Relaxed structures: I4/mcm CuAl2(101) on Fm-3m TaN(100)

4 cells of CuAl2(101) on 10 of TaN(100), with [010] along [011]; the film is strained by +3.6% and +1.1% in the plane and −2.1% along its normal. The learned potential PET-MAD placed the film on the substrate, for up to three pairs of terminations. DFT then relaxed up to 6 Å on each side of the interface, with the rest of the substrate held and the rest of the film rigid, and the same atoms of each slab alone.

The interface (56 Al, 28 Cu, 60 N and 60 Ta atoms), relaxed in r2SCAN+rVV10:
204
Lattice="6.2063 0 0 0 15.5158 0 0 0 38.4" pbc="T T F"
N 2.826 3.003 6.818
N 5.929 3.003 6.818
N 2.826 6.106 6.818
N 5.929 6.106 6.818
N 2.826 9.209 6.818
N 5.929 9.209 6.818
N 2.826 12.312 6.818
N 5.929 12.312 6.818
N 2.826 15.415 6.818
N 5.929 15.415 6.818
Ta 1.272 1.448 7.179
Ta 4.376 1.448 7.179
Ta 1.272 4.551 7.179
Ta 4.376 4.551 7.179
Ta 1.272 7.654 7.179
Ta 4.376 7.654 7.179
Ta 1.272 10.757 7.179
Ta 4.376 10.757 7.179
Ta 1.272 13.86 7.179
Ta 4.376 13.86 7.179
Ta 2.865 3.025 9.104
Ta 5.969 3.025 9.104
Ta 2.865 6.128 9.104
Ta 5.969 6.128 9.104
Ta 2.865 9.231 9.104
Ta 5.969 9.231 9.104
Ta 2.865 12.334 9.104
Ta 5.969 12.334 9.104
Ta 2.865 15.437 9.104
Ta 5.969 15.437 9.104
N 1.314 1.476 9.356
N 4.418 1.476 9.356
N 1.314 4.58 9.356
N 4.418 4.58 9.356
N 1.314 7.683 9.356
N 4.418 7.683 9.356
N 1.314 10.786 9.356
N 4.418 10.786 9.356
N 1.314 13.889 9.356
N 4.418 13.889 9.356
N 2.802 3.011 11.359
N 5.905 3.011 11.359
N 2.802 6.114 11.359
N 5.905 6.114 11.359
N 2.802 9.217 11.359
N 5.905 9.217 11.359
N 2.802 12.32 11.359
N 5.905 12.32 11.359
N 2.802 15.423 11.359
N 5.905 15.423 11.359
Ta 1.259 1.462 11.57
Ta 4.362 1.462 11.57
Ta 1.259 4.565 11.57
Ta 4.362 4.565 11.57
Ta 1.259 7.668 11.57
Ta 4.362 7.668 11.57
Ta 1.259 10.771 11.57
Ta 4.362 10.771 11.57
Ta 1.259 13.874 11.57
Ta 4.362 13.874 11.57
Ta 2.992 12.34 13.54
Ta 3.026 3.024 13.584
Ta 5.816 3.125 13.593
Ta 5.934 6.078 13.582
Ta 2.672 6.271 13.603
Ta 2.7 9.126 13.6
Ta 5.88 9.344 13.576
Ta 5.821 12.222 13.601
Ta 2.742 15.378 13.602
Ta 6.152 15.421 13.579
N 4.44 1.333 13.746
N 1.314 1.644 13.698
N 1.33 4.513 13.746
N 1.269 13.678 13.725
N 4.279 4.745 13.822
N 4.391 7.687 13.773
N 1.328 10.84 13.768
N 4.453 13.972 13.786
N 1.085 7.729 13.865
N 4.253 10.67 13.865
N 2.933 2.887 15.803
N 5.835 3.162 15.798
N 5.933 6.023 15.837
N 5.912 9.39 15.819
N 2.939 12.338 15.756
N 5.885 12.316 15.814
N 6.034 15.331 15.778
N 2.772 15.47 15.806
Ta 1.178 1.54 15.863
Ta 1.368 4.451 15.95
N 2.692 6.26 15.858
N 2.722 9.182 15.917
Ta 1.361 13.769 15.902
Ta 4.5 1.392 15.963
Ta 4.231 4.653 16.043
Ta 4.434 7.706 15.987
Ta 1.304 10.911 15.985
Ta 1.008 7.715 16.102
Ta 4.293 10.751 16.139
Ta 4.382 13.927 16.059
N 1.251 13.83 17.946
N 1.409 1.396 17.954
Ta 5.97 2.784 18.012
N 1.031 4.657 18.012
Ta 2.813 12.31 18.047
Ta 5.945 15.433 18.018
Ta 2.989 15.495 18.01
Ta 2.622 3.185 18.104
Ta 2.825 5.979 18.093
Ta 5.668 6.107 18.062
N 4.179 7.663 18.145
Ta 5.793 9.285 18.097
N 1.181 10.833 18.095
N 4.311 1.527 18.174
N 4.408 4.381 18.233
N 1.241 7.673 18.205
Ta 2.966 9.33 18.185
N 4.582 11.049 18.289
N 4.511 13.799 18.263
Ta 6.132 12.468 18.923
Al 1.045 7.484 20.148
Al 4.46 3.924 20.217
Al 4.062 11.012 20.281
Al 1.172 14.94 20.307
Cu 5.244 0.996 20.391
Al 4.082 14.122 20.37
Cu 2.172 4.91 20.487
Cu 5.119 8.75 20.6
Cu 2.079 12.522 20.621
Al 1.042 2.618 20.744
Al 0.87 10.321 20.768
Al 4.196 6.51 20.92
Al 3.061 1.071 21.822
Al 6.089 12.778 21.802
Al 2.974 8.893 21.865
Al 0.069 4.963 21.984
Cu 5.12 2.569 22.245
Cu 2.031 6.511 22.271
Cu 5.088 10.31 22.419
Cu 2.126 14.18 22.375
Al 0.018 0.267 22.661
Al 3.049 4.071 22.692
Al 6.129 7.956 22.73
Al 3.05 11.868 22.795
Al 1.051 2.603 23.732
Al 4.237 14.301 23.74
Al 4.131 6.441 23.781
Al 1.027 10.356 23.764
Cu 2.125 0.263 24.108
Cu 5.202 4.1 24.117
Cu 2.084 8.009 24.112
Cu 5.217 11.943 24.083
Al 4.19 1.757 24.461
Al 1.083 5.636 24.493
Al 4.158 9.493 24.527
Al 1.081 13.397 24.486
Al 6.2 0.271 25.582
Al 3.097 4.15 25.582
Al 6.2 8.029 25.582
Al 3.097 11.908 25.582
Cu 2.089 1.776 25.94
Cu 5.192 5.655 25.94
Cu 2.089 9.534 25.94
Cu 5.192 13.413 25.94
Al 6.192 3.28 26.301
Al 3.088 7.159 26.301
Al 6.192 11.038 26.301
Al 3.088 14.917 26.301
Al 4.171 1.825 27.408
Al 1.068 5.704 27.408
Al 4.171 9.583 27.408
Al 1.068 13.462 27.408
Cu 2.087 3.346 27.751
Cu 5.19 7.225 27.751
Cu 2.087 11.104 27.751
Cu 5.19 14.983 27.751
Al 1.058 0.969 28.111
Al 4.162 4.848 28.111
Al 1.058 8.727 28.111
Al 4.162 12.606 28.111
Al 6.205 3.368 29.192
Al 3.101 7.246 29.192
Al 6.205 11.126 29.192
Al 3.101 15.004 29.192
Cu 5.168 1.04 29.593
Cu 2.064 4.919 29.593
Cu 5.168 8.798 29.593
Cu 2.064 12.677 29.593
Al 3.135 2.643 29.95
Al 0.032 6.522 29.95
Al 3.135 10.401 29.95
Al 0.032 14.28 29.95
Al 1.059 1.157 31.025
Al 4.162 5.036 31.025
Al 1.059 8.915 31.025
Al 4.162 12.793 31.025
Cu 5.217 2.68 31.441
Cu 2.113 6.559 31.441
Cu 5.217 10.438 31.441
Cu 2.113 14.317 31.441
Al 3.728 0.62 31.657
Al 0.624 4.499 31.657
Al 3.728 8.377 31.657
Al 0.624 12.256 31.657

The strained slab of I4/mcm CuAl2(101) alone (56 Al and 28 Cu atoms), relaxed in r2SCAN+rVV10:
84
Lattice="6.2063 0 0 0 15.5158 0 0 0 25.6" pbc="T T F"
Al 3.406 2.852 7.064
Al 0.304 6.731 7.064
Al 3.408 10.612 7.064
Al 0.304 14.49 7.064
Cu 4.877 0.805 7.33
Cu 1.774 4.684 7.33
Cu 4.878 8.564 7.33
Cu 1.774 12.442 7.33
Al 0.731 2.341 7.739
Al 3.834 6.221 7.739
Al 0.731 10.1 7.739
Al 3.834 13.978 7.738
Al 2.792 0.845 8.797
Al 5.896 4.724 8.797
Al 2.792 8.604 8.796
Al 5.895 12.482 8.797
Cu 4.831 2.441 9.152
Cu 1.728 6.321 9.151
Cu 4.831 10.199 9.152
Cu 1.728 14.078 9.152
Al 5.859 0.102 9.542
Al 2.755 3.981 9.541
Al 5.858 7.86 9.541
Al 2.755 11.739 9.542
Al 0.71 2.5 10.642
Al 3.813 6.379 10.641
Al 0.71 10.257 10.641
Al 3.813 14.136 10.641
Cu 1.761 0.139 10.987
Cu 4.865 4.018 10.987
Cu 1.761 7.896 10.987
Cu 4.864 11.775 10.987
Al 3.844 1.641 11.334
Al 0.741 5.519 11.333
Al 3.844 9.398 11.334
Al 0.741 13.277 11.334
Al 5.861 0.186 12.441
Al 2.758 4.065 12.441
Al 5.861 7.944 12.441
Al 2.758 11.823 12.441
Cu 1.75 1.691 12.799
Cu 4.853 5.57 12.799
Cu 1.75 9.449 12.799
Cu 4.853 13.328 12.799
Al 5.852 3.194 13.16
Al 2.749 7.073 13.16
Al 5.852 10.952 13.16
Al 2.749 14.831 13.16
Al 3.832 1.74 14.267
Al 0.729 5.619 14.267
Al 3.832 9.498 14.267
Al 0.729 13.377 14.267
Cu 1.748 3.261 14.61
Cu 4.851 7.14 14.61
Cu 1.748 11.019 14.61
Cu 4.851 14.898 14.61
Al 0.719 0.884 14.97
Al 3.822 4.763 14.97
Al 0.719 8.642 14.97
Al 3.822 12.521 14.97
Al 5.865 3.282 16.05
Al 2.762 7.161 16.05
Al 5.865 11.04 16.05
Al 2.762 14.919 16.05
Cu 4.828 0.955 16.451
Cu 1.725 4.834 16.451
Cu 4.828 8.713 16.451
Cu 1.725 12.592 16.451
Al 2.796 2.558 16.809
Al 5.899 6.437 16.809
Al 2.796 10.316 16.809
Al 5.899 14.195 16.809
Al 0.719 1.071 17.884
Al 3.823 4.95 17.884
Al 0.719 8.829 17.884
Al 3.823 12.708 17.884
Cu 4.877 2.595 18.3
Cu 1.774 6.474 18.3
Cu 4.877 10.353 18.3
Cu 1.774 14.232 18.3
Al 3.388 0.534 18.516
Al 0.285 4.413 18.516
Al 3.388 8.292 18.516
Al 0.285 12.171 18.516
